Relaxed structures: P63/mmc Zr2InN(0001) on Pm-3m Pd3Sn(111)

3 cells of Zr2InN(0001) on 1 of Pd3Sn(111), with [01-10] along [10-1]; the film is strained by −0.8% and −0.8% in the plane and +0.5% along its normal. The learned potential PET-MAD placed the film on the substrate, for up to three pairs of terminations. DFT then relaxed up to 6 Å on each side of the interface, with the rest of the substrate held and the rest of the film rigid, and the same atoms of each slab alone.

The interface (6 In, 6 N, 15 Pd, 5 Sn and 12 Zr atoms), relaxed in r2SCAN+rVV10:
44
Lattice="5.647 0 0 -2.8235 4.8905 0 0 0 38.4" pbc="T T F"
Sn -0.003 3.262 7.144
Pd 1.412 0.815 7.235
Pd 4.245 0.813 7.242
Pd 2.825 3.265 7.235
Pd 1.4 2.45 9.485
Pd -1.41 2.452 9.489
Sn -2.82 4.889 9.466
Pd -0.001 4.886 9.49
Pd 0 1.63 11.771
Sn 2.824 1.63 11.771
Pd -1.412 4.075 11.771
Pd 1.412 4.075 11.771
Pd 1.458 0.746 14.072
Pd 4.275 0.9 14.073
Sn 0 3.266 14.078
Pd 2.737 3.267 14.075
Sn 5.638 0.002 16.31
Pd 3.014 0.014 16.472
Pd 1.312 2.269 16.474
Pd 4.125 2.616 16.47
Zr 1.828 0.003 18.826
Zr 4.717 1.603 18.823
Zr 1.883 3.304 18.825
N 3.747 0.007 20.09
N 0.928 1.641 20.092
N 3.753 3.265 20.087
Zr 2.808 1.641 21.328
Zr -0.013 3.268 21.338
Zr 5.634 0.008 21.363
In 1.871 0.009 23.82
In 4.695 1.639 23.82
In 1.871 3.269 23.82
Zr 5.635 0.009 26.297
Zr 2.812 1.639 26.297
Zr -0.012 3.27 26.297
N 3.754 0.009 27.576
N 0.93 1.639 27.576
N 3.754 3.269 27.576
Zr 1.869 0.009 28.81
Zr 4.693 1.639 28.81
Zr 1.869 3.269 28.81
In 2.819 1.624 31.317
In -0.004 3.254 31.317
In 2.819 4.884 31.317

The strained slab of P63/mmc Zr2InN(0001) alone (6 In, 6 N and 12 Zr atoms), relaxed in r2SCAN+rVV10:
24
Lattice="5.647 0 0 -2.8235 4.8905 0 0 0 25.6" pbc="T T F"
Zr 1.865 0.014 6.575
Zr 4.688 1.644 6.575
Zr 1.865 3.274 6.575
N 3.746 0.012 7.828
N 0.922 1.642 7.828
N 3.746 3.272 7.828
Zr 5.629 0.013 9.059
Zr 2.805 1.644 9.059
Zr -0.019 3.274 9.059
In 1.865 0.017 11.542
In 4.689 1.647 11.542
In 1.865 3.277 11.542
Zr 5.629 0.017 14.018
Zr 2.806 1.647 14.018
Zr -0.018 3.277 14.018
N 3.748 0.017 15.298
N 0.924 1.647 15.298
N 3.748 3.277 15.298
Zr 1.863 0.016 16.532
Zr 4.687 1.647 16.532
Zr 1.863 3.277 16.532
In 5.637 0.001 19.038
In 2.813 1.631 19.038
In -0.01 3.261 19.038

The interface (6 In, 6 N, 15 Pd, 5 Sn and 12 Zr atoms), relaxed in r2SCAN+rVV10:
44
Lattice="5.647 0 0 -2.8235 4.8905 0 0 0 38.4" pbc="T T F"
Pd 1.412 0.815 7.243
Sn -0.003 3.262 7.153
Pd 2.825 3.265 7.243
Pd 4.245 0.813 7.251
Pd 1.4 2.45 9.493
Pd -1.41 2.452 9.498
Sn -2.82 4.889 9.475
Pd -0.001 4.886 9.498
Pd 0 1.63 11.78
Sn 2.824 1.63 11.78
Pd -1.412 4.075 11.78
Pd 1.412 4.075 11.78
Pd 2.844 3.233 14.04
Pd 1.429 0.831 14.073
Pd 4.214 0.795 14.128
Sn -0.055 3.291 14.081
Sn -2.774 4.854 16.213
Pd 1.329 2.572 16.303
Pd 4.19 2.41 16.526
Pd 2.728 0.113 16.693
In 1.823 2.011 18.837
In 4.502 0.462 18.892
In -0.996 3.65 18.868
Zr -0.124 2.031 21.331
Zr 2.688 3.667 21.299
Zr 2.684 0.394 21.353
N 0.802 0.395 22.592
N 3.63 2.038 22.583
N 0.816 3.658 22.59
Zr 4.57 0.395 23.853
Zr 1.746 2.026 23.853
Zr -1.077 3.656 23.853
In 2.685 0.394 26.33
In -0.139 2.024 26.33
In 2.685 3.654 26.33
Zr 4.571 0.393 28.805
Zr 1.747 2.023 28.805
Zr -1.076 3.653 28.805
N 0.807 0.392 30.008
N 3.63 2.022 30.008
N 0.807 3.652 30.008
Zr 2.689 0.392 31.311
Zr -0.135 2.022 31.311
Zr 2.689 3.652 31.311

The strained slab of P63/mmc Zr2InN(0001) alone (6 In, 6 N and 12 Zr atoms), relaxed in r2SCAN+rVV10:
24
Lattice="5.647 0 0 -2.8235 4.8905 0 0 0 25.6" pbc="T T F"
In 4.568 0.416 6.54
In 1.744 2.046 6.54
In -1.079 3.677 6.54
Zr 2.681 0.414 9.043
Zr -0.143 2.044 9.043
Zr 2.681 3.674 9.043
N 0.798 0.412 10.327
N 3.622 2.042 10.327
N 0.798 3.672 10.327
Zr 4.56 0.406 11.58
Zr 1.736 2.037 11.58
Zr -1.087 3.667 11.58
In 2.675 0.404 14.057
In -0.149 2.035 14.057
In 2.675 3.665 14.057
Zr 4.56 0.404 16.532
Zr 1.737 2.034 16.532
Zr -1.087 3.664 16.532
N 0.796 0.403 17.735
N 3.62 2.033 17.735
N 0.796 3.663 17.735
Zr 2.678 0.403 19.038
Zr -0.145 2.033 19.038
Zr 2.678 3.663 19.038
